Relaxed surfaces of Zr3Se (P42/n)

Miller indices refer to the conventional cell with roughly a = 11.0 Å, c = 5.5 Å. A slab's termination, or an adsorbate's site, needn't be the most stable one. Unless it was free, the lattice is the bulk crystal's, which may come from another functional.

A (110) slab with O added as an adsorbate (1 O, 32 Se and 96 Zr atoms), relaxed in r2SCAN with the first 64 atoms held:
129
Lattice="10.9973 0 0 0 15.4867 0 0 0 28.8931" pbc="T T F"
Zr 4.28 3.589 6.456
Zr 9.779 3.589 6.456
Zr 1.219 11.332 6.456
Zr 6.717 11.332 6.456
Se 0.222 5.912 6.619
Se 5.721 5.912 6.619
Zr 2.946 6.384 6.592
Zr 8.445 6.384 6.592
Se 5.277 13.656 6.619
Se 10.775 13.656 6.619
Zr 2.552 14.127 6.592
Zr 8.051 14.127 6.592
Zr 0.187 0.908 6.928
Zr 5.685 0.908 6.928
Zr 5.312 8.651 6.928
Zr 10.811 8.651 6.928
Se 2.916 1.34 7.231
Se 8.415 1.34 7.231
Se 2.582 9.083 7.231
Se 8.081 9.083 7.231
Zr 1.572 3.773 7.878
Zr 7.071 3.773 7.878
Zr 3.926 11.517 7.878
Zr 9.425 11.517 7.878
Zr 1.48 6.949 9.088
Zr 6.978 6.949 9.088
Zr 4.019 14.692 9.088
Zr 9.518 14.692 9.088
Zr 4.395 5.322 9.168
Zr 9.893 5.322 9.168
Zr 1.104 13.065 9.168
Zr 6.603 13.065 9.168
Zr 4.329 2.41 9.461
Zr 9.827 2.41 9.461
Zr 1.17 10.153 9.461
Zr 6.669 10.153 9.461
Zr 1.467 0.818 9.579
Zr 6.966 0.818 9.579
Zr 4.031 8.561 9.579
Zr 9.53 8.561 9.579
Zr 1.607 4.023 10.811
Zr 7.106 4.023 10.811
Zr 3.891 11.766 10.811
Zr 9.39 11.766 10.811
Se 2.992 6.423 11.307
Se 8.491 6.423 11.307
Se 2.506 14.166 11.307
Se 8.005 14.166 11.307
Se 0.211 1.888 11.881
Se 5.71 1.888 11.881
Zr 0.221 6.857 11.905
Zr 5.72 6.857 11.905
Se 5.288 9.631 11.881
Se 10.786 9.631 11.881
Zr 5.278 14.6 11.905
Zr 10.776 14.6 11.905
Zr 2.937 1.272 12.298
Zr 8.435 1.272 12.298
Zr 2.562 9.015 12.298
Zr 8.061 9.015 12.298
Zr 4.214 4.118 12.4
Zr 9.712 4.118 12.4
Zr 1.285 11.861 12.4
Zr 6.784 11.861 12.4
Zr 1.286 3.623 13.993
Zr 6.784 3.626 13.993
Zr 4.215 11.367 14
Zr 9.71 11.37 13.99
Zr 2.562 6.469 14.092
Zr 8.064 6.468 14.094
Zr 2.939 14.209 14.093
Zr 8.43 14.212 14.093
Zr 5.278 0.885 14.491
Zr 10.78 0.885 14.49
Se 5.288 5.856 14.509
Se 10.788 5.852 14.51
Zr 0.223 8.628 14.485
Zr 5.712 8.626 14.487
Se 0.212 13.599 14.51
Se 5.707 13.598 14.518
Se 2.507 1.316 15.088
Se 8.005 1.319 15.087
Se 2.994 9.06 15.098
Se 8.493 9.065 15.076
Zr 3.888 3.721 15.584
Zr 9.387 3.722 15.581
Zr 1.609 11.464 15.584
Zr 7.099 11.461 15.592
Zr 4.015 6.914 16.811
Zr 9.547 6.936 16.815
Zr 1.48 14.662 16.816
Zr 6.965 14.673 16.819
Zr 1.175 5.343 16.933
Zr 6.665 5.347 16.929
Zr 9.834 13.081 16.931
Zr 4.35 13.077 16.959
Zr 1.109 2.426 17.224
Zr 6.599 2.426 17.226
Zr 9.897 10.161 17.222
Zr 4.021 0.799 17.309
Zr 9.522 0.791 17.303
Zr 1.469 8.544 17.319
Zr 6.98 8.537 17.285
Zr 4.34 10.155 17.288
Zr 3.909 3.972 18.523
Zr 9.42 3.974 18.518
Zr 1.54 11.721 18.468
Zr 7.054 11.755 18.521
Se 2.577 6.404 19.2
Se 8.089 6.409 19.161
Se 2.943 14.131 19.187
Se 8.427 14.168 19.159
Zr 10.816 6.837 19.475
Zr 5.307 6.856 19.455
Zr 0.204 14.572 19.459
Zr 5.722 14.614 19.505
Se 5.8 9.561 19.621
Zr 2.55 1.359 19.806
Zr 8.045 1.371 19.799
Se 5.268 1.841 19.778
Se 10.775 1.828 19.763
Zr 8.479 9.095 19.789
Se 0.228 9.597 19.77
Zr 1.207 4.153 19.947
Zr 6.708 4.163 19.929
Zr 9.77 11.913 19.944
Zr 2.952 9.098 20.076
Zr 4.169 11.845 20.128
O 3.494 10.444 21.388

A (211) slab (24 Se and 72 Zr atoms), relaxed in r2SCAN:
96
Lattice="12.2538 0 0 -4.9349 14.7142 0 0 0 26.541" pbc="T T F"
Se 4.353 12.203 7.548
Zr 2.94 9.904 8.046
Zr -3.505 13.085 7.96
Zr 6.745 11.078 8.431
Se 11.242 2.314 8.571
Zr 2.34 7.005 8.596
Zr -0.29 12.147 8.699
Zr 5.673 14.237 8.812
Se -0.471 6.272 8.952
Zr 5.155 8.23 9.05
Se 8.021 8.626 9.006
Zr 1.334 0.92 9.121
Zr 0.226 8.953 9.127
Zr 2.499 13.472 9.193
Zr 4.718 0.512 9.305
Zr 8.632 1.677 9.296
Zr 6.176 3.361 9.944
Zr 0.865 3.949 10.007
Zr 9.865 4.412 9.989
Zr -2.628 10.763 9.958
Se 3.323 2.773 10.193
Zr 7.26 6.213 10.255
Se 1.663 11.007 10.26
Zr 4.547 11.372 10.296
Se -2.179 13.51 10.265
Zr 3.845 5.537 10.624
Zr -2.271 7.509 10.764
Zr 7.401 13.096 10.869
Se 6.816 0.794 11.097
Zr 2.922 8.727 11.107
Zr 11.304 1.639 11.316
Zr 6.964 9.782 11.366
Zr 0.88 6.636 11.471
Zr 0.332 13.216 11.512
Se 5.363 7.538 11.803
Zr 4.318 14.293 11.824
Zr -0.201 9.854 12.013
Zr 2.175 0.764 12.11
Zr 8.288 2.795 12.299
Se 8.824 5.564 12.389
Zr 4.898 2.051 12.653
Zr -1.027 4.329 12.737
Se -2.848 9.489 12.684
Zr 2.699 11.576 12.734
Se 5.611 11.948 12.73
Zr -2.433 12.179 12.776
Zr 2.258 3.856 12.866
Zr 6.086 4.915 12.866
Zr 3.617 6.628 13.675
Zr 7.445 7.687 13.675
Zr -1.524 7.214 13.804
Zr 7.201 14.078 13.765
Se -0.843 14.309 13.811
Zr 2.069 14.681 13.807
Se 0.297 2.054 13.857
Zr 4.805 9.492 13.888
Se 0.879 5.979 14.152
Zr 1.415 8.748 14.242
Zr 7.528 10.779 14.431
Zr 9.904 1.689 14.528
Se 4.34 4.005 14.738
Zr 0.45 11.964 14.717
Zr 4.436 13.041 15.029
Zr 8.823 4.907 15.07
Zr 2.739 1.761 15.175
Zr -1.601 9.904 15.225
Zr 6.781 2.816 15.434
Se 2.887 10.749 15.444
Zr -2.632 13.161 15.672
Zr -0.28 4.034 15.777
Zr 5.858 6.006 15.916
Zr 5.156 0.171 16.245
Se 8.04 0.536 16.281
Zr 2.443 5.33 16.286
Se 6.379 8.77 16.348
Se 6.947 12.747 16.276
Zr 8.838 7.594 16.534
Zr 0.077 0.78 16.583
Zr -0.162 7.131 16.552
Zr 3.527 8.182 16.597
Zr 1.071 9.866 17.245
Zr 4.985 11.031 17.236
Zr 2.269 12.785 17.348
Zr 9.477 2.59 17.414
Zr 8.369 10.623 17.42
Se 1.682 2.917 17.535
Zr 4.548 3.313 17.491
Se 10.174 5.271 17.589
Zr -0.905 12.02 17.729
Zr 5.058 14.11 17.842
Zr 7.363 4.538 17.945
Se -1.54 9.229 17.97
Zr 2.958 0.465 18.11
Zr 6.763 1.639 18.495
Zr -3.981 13.172 18.581
Se 0.415 14.054 18.993

A (111) slab (24 Se and 72 Zr atoms), relaxed in r2SCAN:
96
Lattice="12.2538 0 0 2.4674 12.0028 0 0 0 28.3133" pbc="T T F"
Zr 11.64 5.019 7.832
Se 11.927 2.1 7.955
Zr 8.915 6.182 8.156
Zr 2.407 2.966 8.347
Se 4.115 5.082 8.31
Zr 4.032 7.941 8.252
Se 6.841 8.057 8.329
Zr 3.744 11.849 8.46
Zr 11.182 7.998 8.626
Se 11.373 10.883 8.694
Zr 9.563 3.267 8.883
Zr 8.646 10.129 8.864
Zr 4.402 0.586 8.952
Zr 13.913 9.619 9.188
Zr 6.217 3.468 9.332
Zr 1.633 6.099 9.318
Zr 10.874 0.476 10.032
Zr 5.573 9.794 10.087
Zr 7.546 0.843 10.251
Zr 5.77 6.354 10.327
Zr 12.544 3.356 10.469
Se 8.213 5.008 10.58
Zr 10.872 5.765 10.736
Zr 8.496 7.937 10.726
Zr 2.426 0.964 11.016
Zr 3.584 4.033 10.96
Se 12.675 7.908 11.016
Se 3.161 10.876 11.039
Zr 3.347 8.023 11.309
Zr 10.751 9.966 11.288
Se 5.162 1.744 11.355
Zr 7.65 11.028 11.817
Zr 9.473 2.894 11.951
Se 9.488 0.19 12.454
Zr 6.331 4.031 12.476
Zr 1.491 5.89 12.525
Zr 12.213 0.995 12.828
Se 4.395 6.02 12.844
Zr 13.512 9.885 12.802
Se 1.718 3.086 12.877
Zr 8.632 6.016 13.125
Zr 6.205 8.176 13.177
Se 8.875 8.936 13.254
Zr 7.09 1.11 13.382
Zr 4.547 10.567 13.367
Zr 11.311 7.603 13.503
Zr 11.498 4.173 13.705
Zr 3.813 1.424 13.817
Zr 10.825 10.511 14.497
Zr 3.14 7.761 14.608
Zr 3.326 4.331 14.81
Zr 10.091 1.368 14.947
Zr 7.547 10.824 14.931
Se 5.763 2.998 15.059
Zr 8.433 3.759 15.137
Zr 6.006 5.919 15.189
Se 12.92 8.848 15.436
Zr 1.126 2.049 15.511
Se 10.242 5.915 15.47
Zr 2.425 10.94 15.485
Zr 13.147 6.045 15.789
Zr 8.307 7.903 15.837
Se 5.15 11.745 15.859
Zr 5.165 9.041 16.362
Zr 6.988 0.906 16.496
Zr 3.886 1.968 17.025
Zr 11.291 3.912 17.004
Se 9.476 10.191 16.959
Se 11.477 1.059 17.274
Se 1.963 4.027 17.297
Zr 12.212 10.971 17.297
Zr 11.054 7.902 17.353
Zr 6.142 3.998 17.587
Zr 3.766 6.169 17.578
Se 6.425 6.927 17.733
Zr 2.094 8.579 17.845
Zr 8.868 5.581 17.987
Zr 7.092 11.092 18.063
Zr 9.064 2.141 18.227
Zr 3.764 11.458 18.281
Zr 13.005 5.836 18.995
Zr 8.421 8.467 18.981
Zr 0.724 2.315 19.125
Zr 5.992 1.806 19.449
Zr 5.075 8.668 19.43
Zr 10.236 11.349 19.361
Se 3.265 1.052 19.619
Zr 3.456 3.936 19.688
Zr 10.893 0.086 19.854
Se 7.796 3.878 19.984
Se 10.523 6.853 20.003
Zr 12.231 8.968 19.967
Zr 10.606 3.994 20.061
Zr 5.723 5.753 20.157
Se 2.711 9.835 20.359
Zr 2.998 6.916 20.481

A (301) slab (32 Se and 96 Zr atoms), relaxed in r2SCAN:
128
Lattice="10.9508 0 0 0 19.7999 0 0 0 27.7661" pbc="T T F"
Se 5.882 15.296 7.624
Se 7.165 3.785 8.063
Se 2.517 11.384 8.352
Zr 4.791 12.908 8.387
Zr 8.416 14.449 8.374
Zr 9.858 3.177 8.542
Zr 8.913 6.153 8.505
Se 0.416 7.481 8.665
Zr 9.426 9.481 8.746
Zr 9.766 17.746 8.786
Zr 3.881 19.348 8.834
Se 3.068 4.377 8.874
Zr 7.876 1.229 9.108
Zr 5.471 5.821 9.097
Zr 10.667 12.218 9.116
Zr 3.679 16.082 9.059
Zr 6.722 17.515 9.071
Zr 5.04 2.393 9.372
Zr 0.28 15.329 9.587
Se 10.525 0.469 9.698
Zr 4.371 9.79 9.755
Zr 7.358 11.654 9.815
Zr 1.82 2.06 10.02
Zr 2.801 7.012 9.965
Zr 7.179 8.171 9.967
Zr 0.494 4.856 10.131
Zr 1.225 9.738 10.159
Zr 2.541 13.313 10.394
Zr 6.217 14.623 10.448
Zr 1.652 18.418 10.358
Se 8.617 16.093 10.528
Se 5.916 19.798 10.557
Zr 7.637 4.564 10.694
Zr 10.083 7.426 11.126
Se 4.997 12.257 11.101
Zr 8.46 18.859 11.303
Zr 4.723 17.465 11.423
Zr 9.747 2.454 11.508
Zr 3.927 4.197 11.538
Zr 9.333 13.699 11.544
Se 2.285 15.961 11.457
Zr 9.151 10.306 11.705
Se 0.493 11.852 11.837
Zr 3.63 0.757 11.88
Se 3.184 8.872 12.05
Zr 6.663 2.115 12.074
Zr 5.133 6.933 12.06
Zr 10.58 16.698 12.299
Zr 0.379 0.112 12.549
Zr 5.879 9.91 12.454
Se 10.334 5.053 12.696
Se 7.796 7.95 12.662
Zr 4.301 14.498 12.811
Zr 1.76 6.579 12.948
Zr 3.054 11.546 12.965
Zr 7.05 12.688 13.044
Zr 7.264 16.131 12.966
Zr 1.569 3.212 13.106
Se 6.059 4.608 13.337
Zr 1.196 14.187 13.282
Se 8.656 0.8 13.449
Zr 0.742 9.418 13.453
Zr 6.227 19.109 13.454
Zr 2.444 17.869 13.573
Zr 8.507 3.561 14.193
Se 2.295 0.83 14.317
Zr 4.724 2.322 14.312
Zr 10.209 12.012 14.313
Se 4.892 16.822 14.429
Zr 9.755 7.244 14.484
Zr 3.901 8.742 14.722
Zr 9.381 18.218 14.66
Zr 3.687 5.299 14.8
Zr 7.897 9.885 14.801
Zr 9.191 14.851 14.818
Zr 6.65 6.932 14.956
Se 3.155 13.48 15.104
Se 0.617 16.377 15.07
Zr 10.572 1.518 15.217
Zr 5.072 11.52 15.312
Zr 0.37 4.732 15.467
Se 7.767 12.559 15.716
Zr 5.818 14.497 15.706
Zr 4.288 19.315 15.692
Zr 7.32 0.874 15.886
Se 10.458 9.578 15.929
Zr 1.8 11.124 16.061
Zr 1.617 7.731 16.222
Zr 7.023 17.233 16.228
Zr 6.228 3.966 16.343
Se 8.665 5.469 16.309
Zr 1.204 18.976 16.258
Zr 2.491 2.571 16.463
Zr 0.868 14.005 16.64
Se 5.954 9.173 16.665
Zr 3.313 16.867 17.072
Se 5.035 1.633 17.209
Se 2.334 5.337 17.239
Zr 4.734 6.807 17.318
Zr 9.299 3.012 17.408
Zr 8.41 8.117 17.372
Zr 9.726 11.692 17.607
Zr 10.457 16.574 17.635
Zr 9.13 19.37 17.746
Zr 3.772 13.26 17.799
Zr 8.15 14.419 17.801
Zr 3.593 9.776 17.951
Zr 6.58 11.64 18.011
Se 0.426 1.161 18.068
Zr 10.671 6.102 18.179
Zr 5.911 19.037 18.394
Zr 0.284 9.212 18.65
Zr 3.075 0.401 18.659
Zr 4.229 3.915 18.695
Zr 7.272 5.348 18.707
Zr 5.479 15.609 18.669
Zr 7.07 2.082 18.932
Se 7.883 17.053 18.892
Zr 1.185 3.685 18.98
Zr 1.524 11.95 19.02
Se 10.534 13.95 19.101
Zr 1.093 18.254 19.224
Zr 2.037 15.277 19.261
Zr 2.535 6.981 19.392
Zr 6.16 8.522 19.379
Se 8.433 10.046 19.414
Se 3.786 17.645 19.703
Se 5.069 6.134 20.142

A (121) slab (24 Se and 72 Zr atoms), relaxed in r2SCAN:
96
Lattice="12.2538 0 0 4.9349 14.7142 0 0 0 26.041" pbc="T T F"
Se 2.876 0.723 7.506
Se 13.803 5.852 7.778
Zr 7.514 1.57 7.928
Zr 10.17 14.072 7.928
Zr 5.226 14.617 8.26
Zr 1.833 3.127 8.439
Zr 11.1 5.356 8.421
Zr 8.801 7.597 8.376
Zr 10.283 11.076 8.645
Zr 7.635 12.604 8.56
Se 15.528 12.693 8.775
Zr 4.827 2.342 8.942
Se 9.448 3.21 8.915
Zr 3.92 5.236 9.025
Zr 12.61 12.775 9.206
Zr 14.83 7.999 9.316
Zr 7.267 4.994 9.406
Se 12.813 9.981 9.484
Zr 9.552 0.384 9.65
Zr 5.851 7.79 9.644
Zr 5.229 10.967 9.796
Se 6.619 0.382 10.104
Zr 11.845 2.371 10.145
Zr 2.456 0.491 10.249
Zr 11.016 7.97 10.212
Zr 13.208 5.45 10.547
Zr 8.361 10.04 10.556
Se 8.287 7.281 10.936
Zr 9.776 13.122 10.954
Zr 16.862 13.807 11.08
Zr 7.746 2.635 11.228
Se 5.258 3.951 11.155
Zr 9.884 5.011 11.154
Zr 14.675 11.43 11.152
Se 7.118 12.486 11.287
Zr 2.604 3.257 11.522
Se 3.947 9.116 11.459
Zr 3.959 6.398 11.837
Zr 11.419 10.884 11.809
Zr 13.518 8.451 11.992
Zr 5.029 1.22 12.187
Zr 12.864 14.002 12.229
Se 0.781 1.296 12.47
Zr 7.12 5.457 12.607
Zr 6.357 8.529 12.621
Se 11.75 6.498 12.691
Zr 10.149 1.291 12.786
Zr 5.125 11.338 12.906
Zr 9.68 8.355 13.135
Zr 11.974 3.688 13.256
Se 15.308 13.195 13.35
Zr 8.448 11.164 13.42
Zr 7.685 14.236 13.434
Se 9.089 3.683 13.571
Zr 1.94 5.691 13.812
Zr 4.841 3.759 13.854
Zr 13.54 11.242 14.049
Zr 3.385 8.808 14.232
Zr 10.846 13.295 14.204
Zr 7.266 1.722 14.519
Se 10.857 10.577 14.582
Zr 2.123 2.343 14.813
Se 7.687 7.207 14.754
Se 4.612 1.028 14.886
Zr 12.384 8.263 14.889
Zr 17.174 14.682 14.887
Zr 10.197 5.886 14.961
Zr 5.028 6.57 15.087
Se 6.518 12.412 15.105
Zr 6.444 9.653 15.485
Zr 13.851 14.243 15.494
Zr 7.414 4.488 15.792
Zr 16.043 11.723 15.829
Zr 10.278 2.608 15.896
Se 3.251 4.597 15.937
Zr 9.576 8.726 16.245
Zr 12.572 4.595 16.392
Zr 8.954 11.902 16.397
Se 14.245 9.712 16.558
Zr 7.538 14.699 16.635
Zr 12.228 11.694 16.725
Zr 14.448 6.918 16.835
Zr 10.885 14.456 17.016
Se 12.676 1.769 17.126
Zr 5.043 2.637 17.099
Se 11.53 7 17.266
Zr 4.522 8.617 17.396
Zr 7.17 7.089 17.481
Zr 8.037 1.852 17.602
Zr 15.958 14.337 17.62
Zr 6.003 12.096 17.665
Zr 9.578 5.076 17.781
Zr 2.356 3.408 18.113
Zr 4.635 5.621 18.113
Se 13.256 13.841 18.263
Se 6.993 4.255 18.535

A (301) slab (32 Se and 96 Zr atoms), relaxed in r2SCAN:
128
Lattice="10.9508 0 0 0 19.7999 0 0 0 26.5631" pbc="T T F"
Se 4.926 3.421 7.449
Se 7.259 18.888 7.44
Zr 9.024 1.546 7.83
Se 2.418 6.905 7.765
Zr 4.771 8.436 7.847
Zr 8.393 9.893 7.816
Zr 9.99 18.37 7.928
Se 0.488 2.913 8.036
Zr 9.447 4.891 8.133
Zr 9.78 13.14 8.183
Zr 3.928 14.678 8.228
Se 3.115 19.543 8.278
Zr 5.582 1.019 8.472
Zr 10.589 7.636 8.543
Zr 3.795 11.462 8.516
Zr 6.734 12.892 8.492
Zr 7.934 16.4 8.523
Zr 5.049 17.533 8.717
Zr 0.298 10.781 9.015
Zr 4.341 5.425 9.117
Se 10.563 15.666 9.065
Zr 2.95 2.506 9.218
Zr 7.385 7.163 9.211
Zr 7.143 3.517 9.273
Zr 1.859 17.245 9.387
Zr 0.6 0.289 9.514
Zr 1.212 5.164 9.576
Zr 2.52 8.729 9.841
Zr 1.668 13.81 9.767
Zr 6.259 10.058 9.903
Se 8.657 11.508 9.957
Se 5.937 15.204 9.965
Zr 8.015 19.76 10.003
Zr 10.108 2.84 10.473
Se 5.01 7.725 10.571
Zr 8.461 14.252 10.711
Se 2.313 11.373 10.89
Zr 4.743 12.879 10.853
Zr 9.809 17.63 10.913
Zr 3.906 19.394 10.946
Zr 9.356 9.116 10.953
Zr 9.137 5.719 11.083
Se 0.48 7.264 11.256
Zr 3.64 15.968 11.265
Se 3.182 4.299 11.38
Zr 6.671 17.395 11.398
Zr 5.127 2.326 11.481
Zr 10.607 12.13 11.731
Zr 5.883 5.33 11.821
Se 10.324 0.467 12.026
Se 7.788 3.349 11.981
Zr 0.395 15.308 11.96
Zr 1.776 1.998 12.277
Zr 4.297 9.91 12.266
Zr 3.035 6.973 12.402
Zr 7.295 11.553 12.387
Zr 7.075 8.096 12.488
Zr 1.584 18.433 12.503
Zr 1.204 9.605 12.739
Se 6.02 0.011 12.784
Zr 0.74 4.836 12.838
Se 8.633 16.022 12.842
Zr 6.208 14.558 12.861
Zr 2.457 13.283 13.002
Zr 8.494 18.785 13.561
Zr 10.211 7.432 13.725
Se 2.317 16.046 13.721
Zr 4.743 17.51 13.702
Zr 9.747 2.662 13.824
Se 4.931 12.257 13.779
Zr 3.875 4.172 14.075
Zr 9.367 13.635 14.061
Zr 3.656 0.715 14.176
Zr 7.916 5.295 14.161
Zr 6.654 2.358 14.297
Zr 9.174 10.27 14.286
Se 0.627 11.801 14.538
Se 3.163 8.919 14.583
Zr 10.556 16.76 14.603
Zr 5.068 6.938 14.742
Zr 0.343 0.138 14.833
Zr 5.824 9.942 15.082
Se 7.768 7.969 15.184
Zr 4.28 14.673 15.165
Se 10.47 5.004 15.308
Zr 7.311 16.1 15.298
Zr 1.814 6.549 15.48
Zr 1.594 3.151 15.61
Zr 7.045 12.673 15.617
Zr 1.142 14.438 15.65
Se 8.638 0.895 15.673
Zr 6.207 19.189 15.71
Zr 2.49 17.815 15.852
Se 5.941 4.543 15.992
Zr 0.843 9.428 16.09
Se 2.294 0.76 16.606
Zr 2.936 12.308 16.56
Se 5.013 16.864 16.598
Zr 4.691 2.21 16.66
Zr 8.431 3.539 16.722
Zr 9.283 18.258 16.796
Zr 9.738 7.103 16.987
Zr 10.351 11.979 17.049
Zr 9.092 14.823 17.176
Zr 3.808 8.751 17.29
Zr 8.001 9.762 17.345
Zr 3.566 5.105 17.352
Zr 6.609 6.843 17.446
Zr 10.653 1.487 17.548
Se 0.387 16.402 17.498
Zr 5.902 14.535 17.846
Zr 7.156 0.806 18.047
Zr 0.361 4.632 18.02
Zr 3.017 15.668 18.04
Zr 5.368 11.249 18.091
Zr 4.216 19.176 18.071
Se 7.836 12.525 18.285
Zr 7.023 17.39 18.335
Zr 1.503 7.377 18.43
Zr 1.171 18.928 18.38
Se 10.463 9.355 18.527
Zr 0.961 13.698 18.635
Zr 2.557 2.375 18.748
Zr 6.18 3.832 18.716
Zr 1.927 10.722 18.733
Se 8.533 5.363 18.798
Se 6.025 8.847 19.114
Se 3.692 13.18 19.123

A (230) slab (32 Se and 96 Zr atoms), relaxed in r2SCAN:
128
Lattice="5.4987 0 0 0 39.4835 0 0 0 28.0315" pbc="T T F"
Zr 0.225 34.669 7.792
Zr 2.652 36.879 7.754
Se 5.385 37.398 7.818
Se 2.989 34.176 7.87
Zr 1.25 0.333 8.216
Zr 1.542 31.86 8.183
Zr 1.278 3.811 8.66
Zr 1.41 6.894 8.719
Zr 4.081 5.438 8.956
Zr 2.932 29.295 9.116
Zr 3.683 2.239 9.231
Zr 5.306 27.004 9.222
Se 2.688 14.473 9.304
Se 2.53 26.541 9.326
Se 0.164 29.782 9.329
Se 0.185 11.211 9.39
Zr 4.383 8.7 9.55
Zr 4.319 32.298 9.514
Zr 4.222 16.767 9.584
Zr 3.977 24.229 9.641
Zr 3.928 38.929 9.88
Zr 5.44 13.983 10.014
Zr 2.96 11.703 10.066
Zr 4.219 35.673 10.128
Zr 1.291 37.375 10.274
Zr 1.651 34.082 10.507
Zr 2.62 21.671 10.601
Zr 0.16 19.405 10.744
Se 5.376 22.173 10.8
Zr 1.118 1.246 10.903
Se 2.929 18.888 10.898
Se 5.236 3.686 10.995
Se 2.929 6.945 11.044
Zr 1.45 9.209 11.02
Zr 1.439 16.558 11.021
Zr 1.209 24.661 10.985
Zr 1.559 31.264 11.327
Zr 2.516 4.262 11.495
Zr 0.121 6.398 11.495
Zr 1.264 28.037 11.547
Zr 4.202 29.722 11.724
Zr 3.851 26.438 11.943
Zr 2.966 14.02 12.088
Zr 5.304 11.845 12.17
Zr 4.345 33.12 12.355
Se 0.239 35.579 12.394
Se 2.529 38.823 12.363
Zr 4.015 1.628 12.481
Zr 4.332 17.078 12.602
Zr 4.012 9.039 12.68
Se 0.234 14.56 12.666
Se 2.523 11.339 12.756
Zr 3.938 23.625 12.811
Zr 2.959 36.093 12.926
Zr 5.306 38.302 12.893
Zr 4.181 20.408 13.108
Zr 1.283 22.075 13.252
Zr 1.615 18.837 13.53
Zr 0.152 4.25 13.732
Zr 2.522 6.439 13.733
Zr 1.125 25.467 13.804
Se 5.249 27.928 13.812
Se 2.935 31.213 13.787
Zr 1.444 33.497 13.896
Zr 1.444 1.431 14.135
Se 2.935 3.715 14.244
Se 5.249 6.999 14.22
Zr 1.125 9.461 14.228
Zr 2.522 28.488 14.298
Zr 0.152 30.678 14.3
Zr 1.615 16.091 14.501
Zr 1.283 12.852 14.78
Zr 4.181 14.52 14.923
Zr 5.306 36.109 15.139
Zr 2.959 38.318 15.106
Zr 3.938 11.303 15.221
Se 2.523 23.588 15.276
Zr 4.332 17.849 15.429
Se 0.234 20.367 15.366
Zr 4.012 25.889 15.351
Zr 4.015 33.3 15.55
Se 0.239 38.833 15.638
Zr 4.345 1.808 15.677
Se 2.529 35.588 15.669
Zr 2.966 20.908 15.943
Zr 5.304 23.083 15.862
Zr 3.851 8.49 16.088
Zr 4.202 5.206 16.308
Zr 1.264 6.891 16.484
Zr 0.121 28.53 16.536
Zr 2.516 30.666 16.536
Zr 1.559 3.663 16.705
Zr 1.209 10.267 17.047
Zr 1.439 18.369 17.011
Zr 1.45 25.719 17.011
Se 2.929 27.982 16.988
Se 5.236 31.242 17.037
Se 2.929 16.04 17.133
Zr 1.118 33.682 17.128
Se 5.376 12.755 17.232
Zr 0.16 15.523 17.287
Zr 2.62 13.257 17.43
Zr 1.651 0.846 17.525
Zr 1.291 37.036 17.757
Zr 4.219 38.738 17.904
Zr 5.44 20.945 18.018
Zr 2.96 23.225 17.965
Zr 3.928 35.483 18.151
Zr 3.977 10.699 18.39
Zr 4.222 18.16 18.447
Zr 4.319 2.629 18.518
Zr 4.383 26.228 18.482
Se 0.185 23.716 18.642
Se 0.164 5.145 18.702
Se 2.53 8.387 18.705
Se 2.688 20.454 18.728
Zr 5.306 7.924 18.809
Zr 3.683 32.689 18.801
Zr 2.932 5.633 18.915
Zr 4.081 29.489 19.075
Zr 1.41 28.034 19.313
Zr 1.278 31.117 19.372
Zr 1.542 3.068 19.849
Zr 1.25 34.595 19.816
Zr 0.225 0.259 20.239
Se 2.989 0.752 20.161
Se 5.385 37.013 20.214
Zr 2.652 37.532 20.278
